Relaxed structures from a DFT study of Sb on Ge's site at the coherent twin boundary on (111) in Ge (Fd-3m)

They can include metastable forms, forms that only their symmetry keeps from distorting, and reference structures, such as a clean host or a free molecule. Many lattices were held, and may come from another functional. Learned potentials proposed many of the starting structures, and made any amorphous part.

A periodic cell with the fault and a point defect at one site (239 Ge and 1 Sb atoms, charge +1), relaxed in r2SCAN:
240
Lattice="12.0491 -6.9566 0 0 13.9131 0 0 0 32.8123" pbc="T T T"
Ge 6.025 -3.477 2.442
Ge 10.008 -3.446 2.437
Sb 0 0.001 2.448
Ge 4.059 0.013 2.437
Ge 8.033 0.001 2.442
Ge 10.031 3.435 2.437
Ge 2.041 3.51 2.437
Ge 6.025 3.479 2.442
Ge 0.001 6.956 2.443
Ge 4.017 6.957 2.442
Ge 7.99 6.97 2.437
Ge 2.018 10.391 2.437
Ge 8.027 -4.634 3.279
Ge 2.15 -1.241 3.329
Ge 6.045 -1.165 3.275
Ge 10.038 -1.138 3.275
Ge 4.023 2.323 3.279
Ge 8.018 2.307 3.275
Ge 0 2.483 3.329
Ge 9.9 5.717 3.329
Ge 2.013 5.818 3.275
Ge 6.007 5.791 3.275
Ge 0 9.269 3.28
Ge 4.033 9.264 3.275
Ge 8.025 -4.632 5.733
Ge 6.026 -1.157 5.731
Ge 10.039 -1.157 5.731
Ge 4.023 2.324 5.733
Ge 8.032 2.318 5.731
Ge 2.01 5.799 5.731
Ge 6.022 5.799 5.731
Ge 0 9.267 5.734
Ge 4.017 9.274 5.731
Ge 2.018 -1.165 5.774
Ge -0.001 2.331 5.774
Ge 10.03 5.791 5.774
Ge 10.03 -5.79 6.56
Ge 4.032 -2.326 6.572
Ge 8.034 -2.314 6.558
Ge 2.019 1.166 6.56
Ge 6.027 1.159 6.558
Ge 10.038 1.16 6.558
Ge 4.017 4.642 6.558
Ge 8.018 4.63 6.572
Ge 0.001 4.657 6.571
Ge 2.012 8.116 6.558
Ge 6.023 8.116 6.558
Ge 0 11.582 6.56
Ge 10.041 -5.795 9.039
Ge 4.022 -2.32 9.047
Ge 8.034 -2.316 9.036
Ge 2.009 1.161 9.04
Ge 6.025 1.161 9.036
Ge 10.041 1.162 9.036
Ge 0.001 4.646 9.046
Ge 4.016 4.64 9.036
Ge 8.028 4.636 9.047
Ge 2.01 8.118 9.036
Ge 6.026 8.117 9.036
Ge 0.001 11.594 9.04
Ge 8.031 -4.635 9.857
Ge 2.01 -1.16 9.856
Ge 6.027 -1.157 9.86
Ge 10.038 -1.156 9.86
Ge -0.001 2.322 9.856
Ge 4.017 2.321 9.857
Ge 8.031 2.317 9.86
Ge 2.01 5.8 9.86
Ge 6.021 5.799 9.86
Ge 10.039 5.797 9.856
Ge 0 9.274 9.857
Ge 4.017 9.273 9.86
Ge 8.034 -4.635 12.312
Ge 2.01 -1.158 12.312
Ge 6.027 -1.157 12.314
Ge 10.041 -1.156 12.314
Ge 0.001 2.321 12.312
Ge 4.017 2.321 12.312
Ge 8.034 2.319 12.314
Ge 2.011 5.8 12.314
Ge 6.025 5.8 12.314
Ge 10.042 5.799 12.311
Ge 0.001 9.277 12.312
Ge 4.018 9.276 12.314
Ge 6.025 -3.477 13.127
Ge 10.041 -3.476 13.127
Ge 0 0.002 13.126
Ge 4.017 0.002 13.127
Ge 8.033 0.002 13.131
Ge 2.009 3.48 13.127
Ge 6.025 3.48 13.126
Ge 10.042 3.48 13.126
Ge 0.001 6.958 13.127
Ge 4.017 6.958 13.13
Ge 8.033 6.958 13.126
Ge 2.009 10.436 13.126
Ge 6.026 -3.477 15.584
Ge 10.042 -3.477 15.584
Ge 0.001 0.001 15.583
Ge 4.017 0.001 15.584
Ge 8.034 0.001 15.587
Ge 2.009 3.479 15.584
Ge 6.026 3.48 15.583
Ge 10.042 3.48 15.584
Ge 0.001 6.958 15.584
Ge 4.018 6.958 15.586
Ge 8.034 6.958 15.583
Ge 2.009 10.436 15.584
Ge 10.041 -5.796 16.399
Ge 4.017 -2.318 16.399
Ge 8.033 -2.318 16.399
Ge 2.008 1.16 16.399
Ge 6.024 1.161 16.399
Ge 10.042 1.161 16.399
Ge 0 4.638 16.399
Ge 4.017 4.638 16.399
Ge 8.033 4.639 16.398
Ge 2.008 8.117 16.399
Ge 6.026 8.117 16.399
Ge 0 11.595 16.399
Ge 10.042 -5.797 18.856
Ge 4.017 -2.319 18.856
Ge 8.034 -2.319 18.856
Ge 2.009 1.159 18.856
Ge 6.025 1.16 18.855
Ge 10.042 1.16 18.856
Ge 0.001 4.637 18.856
Ge 4.017 4.637 18.855
Ge 8.034 4.638 18.855
Ge 2.009 8.116 18.856
Ge 6.026 8.116 18.855
Ge 0.001 11.594 18.856
Ge 8.033 -4.638 19.67
Ge 2.008 -1.16 19.671
Ge 6.025 -1.16 19.669
Ge 10.041 -1.16 19.669
Ge 0 2.318 19.671
Ge 4.016 2.318 19.67
Ge 8.033 2.318 19.669
Ge 2.009 5.797 19.669
Ge 6.024 5.797 19.669
Ge 10.041 5.797 19.671
Ge 0 9.275 19.671
Ge 4.016 9.275 19.669
Ge 8.034 -4.638 22.125
Ge 2.009 -1.16 22.125
Ge 6.026 -1.16 22.123
Ge 10.042 -1.16 22.123
Ge 0.001 2.318 22.125
Ge 4.017 2.318 22.125
Ge 8.034 2.318 22.123
Ge 2.01 5.796 22.123
Ge 6.026 5.797 22.123
Ge 10.042 5.797 22.125
Ge 0.001 9.275 22.125
Ge 4.017 9.274 22.123
Ge 6.024 -3.479 22.941
Ge 10.041 -3.479 22.943
Ge 0 -0.001 22.945
Ge 4.017 -0.001 22.943
Ge 8.033 -0.001 22.943
Ge 2.009 3.477 22.943
Ge 6.026 3.478 22.94
Ge 10.041 3.477 22.943
Ge 0 6.954 22.941
Ge 4.017 6.955 22.943
Ge 8.032 6.955 22.943
Ge 2.009 10.433 22.943
Ge 6.022 -3.478 25.418
Ge 10.041 -3.479 25.42
Ge 4.017 -0.001 25.42
Ge 8.033 -0.001 25.42
Ge 2.009 3.477 25.42
Ge 6.027 3.478 25.417
Ge 10.041 3.476 25.42
Ge 0 6.952 25.418
Ge 4.016 6.955 25.42
Ge 8.032 6.955 25.42
Ge 2.009 10.433 25.42
Ge 0 13.911 25.423
Ge 8.031 -4.637 26.234
Ge 2.01 -1.161 26.239
Ge 6.026 -1.16 26.24
Ge 10.042 -1.16 26.24
Ge 0.001 2.319 26.239
Ge 4.02 2.32 26.234
Ge 8.034 2.318 26.24
Ge 2.009 5.796 26.24
Ge 6.025 5.796 26.24
Ge 10.041 5.795 26.239
Ge 0.001 9.271 26.234
Ge 4.017 9.274 26.24
Ge 8.024 -4.634 28.686
Ge 6.025 -1.159 28.695
Ge 10.04 -1.161 28.695
Ge 0 2.321 28.694
Ge 4.024 2.323 28.686
Ge 8.033 2.316 28.695
Ge 2.009 5.796 28.695
Ge 6.024 5.797 28.695
Ge 10.038 5.794 28.694
Ge 0 9.264 28.687
Ge 4.016 9.273 28.695
Ge 2.011 12.751 28.694
Ge 10.033 -5.793 29.493
Ge 4.019 -2.321 29.511
Ge 8.033 -2.319 29.512
Ge 2.017 1.163 29.493
Ge 6.026 1.159 29.512
Ge 10.041 1.158 29.512
Ge 0 4.639 29.511
Ge 4.017 4.638 29.512
Ge 8.031 4.635 29.511
Ge 2.009 8.114 29.512
Ge 6.024 8.115 29.512
Ge 0 11.583 29.493
Ge 10.006 -5.777 31.949
Ge 2.042 1.179 31.949
Ge 0 11.553 31.949
Ge 4.023 -2.324 31.969
Ge 8.03 -2.316 31.97
Ge 6.027 1.16 31.97
Ge 10.04 1.155 31.97
Ge 0 4.645 31.969
Ge 4.019 4.64 31.97
Ge 8.026 4.633 31.969
Ge 2.009 8.111 31.97
Ge 6.021 8.117 31.97
Ge 0 -0.001 32.625
Ge 6.03 -3.481 32.797
Ge 10.043 -3.467 32.791
Ge 4.025 -0.007 32.791
Ge 8.033 0.001 32.796
Ge 2.007 3.489 32.791
Ge 6.021 3.476 32.797
Ge 10.031 3.474 32.791
Ge 8.024 6.949 32.791
Ge 0.001 6.961 32.797
Ge 4.018 6.957 32.796
Ge 2.019 10.43 32.791

A periodic cell with the fault and a point defect at one site (239 Ge and 1 Sb atoms, charge +1), relaxed in r2SCAN:
240
Lattice="12.0491 -6.9566 0 0 13.9131 0 0 0 32.8123" pbc="T T T"
Ge 10.032 -3.434 0.002
Ge 4.06 -0.013 0.002
Ge 8.033 0 -0.003
Ge 10.008 3.448 0.002
Ge 2.018 3.523 0.002
Ge 7.99 6.943 0.002
Ge 4.017 6.957 -0.003
Ge 2.042 10.404 0.002
Ge 6.021 -3.476 2.453
Ge 10.029 -3.474 2.46
Ge 4.026 0.007 2.46
Ge 8.033 0 2.455
Ge 2.019 3.483 2.46
Ge 6.028 3.48 2.453
Ge 10.042 3.467 2.46
Ge 0 6.953 2.453
Ge 4.016 6.956 2.455
Ge 8.023 6.964 2.46
Ge 2.006 10.423 2.46
Ge 0 0 2.628
Ge 8.026 -4.633 3.28
Ge 2.044 -1.18 3.3
Ge 6.029 -1.161 3.278
Ge 10.041 -1.155 3.278
Ge 4.023 2.323 3.28
Ge 8.03 2.317 3.278
Ge 0 2.361 3.3
Ge 2.009 5.802 3.278
Ge 6.021 5.796 3.278
Ge 10.006 5.777 3.3
Ge 0 9.268 3.28
Ge 4.02 9.273 3.278
Ge 8.03 -4.637 5.735
Ge 6.025 -1.16 5.734
Ge 10.04 -1.159 5.734
Ge 4.018 2.32 5.735
Ge 8.031 2.317 5.734
Ge 2.008 5.798 5.734
Ge 6.023 5.797 5.734
Ge -0.001 9.273 5.735
Ge 4.016 9.274 5.734
Ge 2.015 -1.164 5.753
Ge -0.001 2.327 5.753
Ge 10.033 5.792 5.753
Ge 10.038 -5.795 6.557
Ge 4.025 -2.323 6.563
Ge 8.034 -2.318 6.555
Ge 2.012 1.162 6.557
Ge 6.025 1.158 6.555
Ge 10.04 1.16 6.555
Ge 0 4.648 6.563
Ge 4.016 4.639 6.555
Ge 8.024 4.633 6.563
Ge 2.009 8.116 6.555
Ge 6.024 8.115 6.555
Ge 0 11.591 6.557
Ge 10.041 -5.797 9.035
Ge 4.019 -2.32 9.039
Ge 8.034 -2.319 9.033
Ge 2.009 1.16 9.035
Ge 6.024 1.159 9.033
Ge 10.041 1.16 9.033
Ge 0 4.641 9.039
Ge 4.015 4.638 9.033
Ge 8.03 4.636 9.039
Ge 2.009 8.117 9.033
Ge 6.025 8.115 9.033
Ge 0 11.594 9.035
Ge 8.032 -4.638 9.853
Ge 2.008 -1.16 9.853
Ge 6.026 -1.16 9.854
Ge 10.039 -1.158 9.854
Ge -0.001 2.32 9.853
Ge 4.016 2.319 9.853
Ge 8.031 2.316 9.854
Ge 2.009 5.799 9.854
Ge 6.021 5.797 9.854
Ge 10.039 5.796 9.853
Ge -0.001 9.275 9.853
Ge 4.016 9.273 9.854
Ge 8.034 -4.638 12.308
Ge 2.009 -1.159 12.308
Ge 6.026 -1.159 12.309
Ge 10.041 -1.159 12.309
Ge 0.001 2.319 12.308
Ge 4.017 2.319 12.307
Ge 8.033 2.318 12.309
Ge 2.009 5.798 12.309
Ge 6.024 5.798 12.309
Ge 10.041 5.797 12.308
Ge 0.001 9.276 12.308
Ge 4.017 9.275 12.309
Ge 6.025 -3.479 13.122
Ge 10.041 -3.478 13.123
Ge 0 0 13.122
Ge 4.017 0 13.123
Ge 8.033 0 13.124
Ge 2.008 3.478 13.123
Ge 6.024 3.478 13.122
Ge 10.041 3.478 13.123
Ge 0 6.957 13.122
Ge 4.016 6.956 13.125
Ge 8.032 6.956 13.123
Ge 2.008 10.435 13.123
Ge 6.025 -3.478 15.58
Ge 10.042 -3.478 15.58
Ge 0.001 0 15.579
Ge 4.017 0 15.58
Ge 8.033 0 15.581
Ge 2.009 3.478 15.58
Ge 6.025 3.479 15.58
Ge 10.042 3.479 15.58
Ge 0.001 6.957 15.58
Ge 4.017 6.957 15.582
Ge 8.034 6.957 15.58
Ge 2.009 10.435 15.58
Ge 10.041 -5.797 16.395
Ge 4.016 -2.319 16.395
Ge 8.033 -2.319 16.395
Ge 2.008 1.159 16.395
Ge 6.024 1.159 16.395
Ge 10.041 1.159 16.395
Ge 0 4.637 16.395
Ge 4.016 4.637 16.395
Ge 8.033 4.638 16.395
Ge 2.008 8.116 16.395
Ge 6.025 8.116 16.396
Ge 0 11.594 16.395
Ge 10.041 -5.797 18.852
Ge 4.016 -2.318 18.852
Ge 8.033 -2.319 18.852
Ge 2.009 1.16 18.852
Ge 6.025 1.16 18.852
Ge 10.042 1.159 18.852
Ge 0.001 4.637 18.852
Ge 4.017 4.638 18.852
Ge 8.034 4.638 18.852
Ge 2.008 8.116 18.852
Ge 6.025 8.117 18.852
Ge 0 11.594 18.852
Ge 8.032 -4.638 19.668
Ge 2.008 -1.159 19.667
Ge 6.024 -1.159 19.666
Ge 10.04 -1.16 19.666
Ge 0 2.318 19.667
Ge 4.016 2.319 19.667
Ge 8.033 2.319 19.666
Ge 2.008 5.796 19.666
Ge 6.025 5.797 19.667
Ge 10.041 5.797 19.667
Ge 0 9.275 19.667
Ge 4.015 9.275 19.666
Ge 8.033 -4.637 22.123
Ge 2.009 -1.159 22.122
Ge 6.026 -1.158 22.121
Ge 10.041 -1.16 22.121
Ge 0.001 2.319 22.122
Ge 4.019 2.32 22.122
Ge 8.035 2.319 22.121
Ge 2.01 5.797 22.121
Ge 6.026 5.799 22.121
Ge 10.042 5.797 22.122
Ge 0.001 9.274 22.122
Ge 4.017 9.275 22.121
Ge 6.023 -3.477 22.939
Ge 10.041 -3.479 22.941
Ge 0 0 22.941
Ge 4.016 0 22.94
Ge 8.033 0 22.941
Ge 2.009 3.478 22.94
Ge 6.027 3.479 22.938
Ge 10.042 3.478 22.94
Ge 0 6.954 22.938
Ge 4.017 6.957 22.941
Ge 8.033 6.957 22.941
Ge 2.008 10.435 22.94
Ge 6.02 -3.476 25.415
Ge 10.04 -3.477 25.418
Ge 0 0 25.42
Ge 4.019 0.001 25.418
Ge 8.033 0 25.419
Ge 2.01 3.48 25.418
Ge 6.03 3.481 25.415
Ge 10.041 3.476 25.418
Ge 0 6.95 25.415
Ge 4.017 6.956 25.419
Ge 8.032 6.957 25.418
Ge 2.009 10.433 25.418
Ge 8.029 -4.634 26.23
Ge 2.011 -1.16 26.235
Ge 6.026 -1.158 26.24
Ge 10.041 -1.159 26.24
Ge 0.001 2.32 26.235
Ge 4.023 2.322 26.23
Ge 8.035 2.318 26.239
Ge 2.01 5.797 26.24
Ge 6.026 5.799 26.24
Ge 10.041 5.797 26.236
Ge 0.001 9.269 26.23
Ge 4.017 9.275 26.24
Ge 8.016 -4.629 28.683
Ge 2.018 -1.166 28.691
Ge 6.026 -1.158 28.694
Ge 10.038 -1.16 28.694
Ge 0 2.331 28.691
Ge 4.032 2.328 28.682
Ge 8.033 2.316 28.694
Ge 2.01 5.797 28.694
Ge 6.023 5.799 28.695
Ge 10.031 5.791 28.691
Ge -0.001 9.256 28.682
Ge 4.015 9.273 28.694
Ge 10.031 -5.791 29.473
Ge 4.024 -2.323 29.514
Ge 8.032 -2.316 29.516
Ge 2.019 1.165 29.473
Ge 6.028 1.159 29.516
Ge 10.039 1.157 29.516
Ge 0.001 4.646 29.514
Ge 4.018 4.641 29.516
Ge 8.027 4.634 29.514
Ge 2.011 8.114 29.516
Ge 6.021 8.115 29.516
Ge 0.001 11.583 29.473
Ge 9.899 -5.716 31.921
Ge 2.15 1.241 31.922
Ge 0 11.43 31.923
Ge 4.022 -2.322 31.97
Ge 8.017 -2.307 31.975
Ge 10.037 1.14 31.974
Ge 6.043 1.167 31.974
Ge 0 4.645 31.97
Ge 4.032 4.65 31.974
Ge 8.027 4.634 31.97
Ge 2.011 8.096 31.974
Ge 6.006 8.123 31.975
Ge 6.025 -3.478 32.808
Sb 0 0 32.804
Ge 6.025 3.479 32.808
Ge 0 6.957 32.808
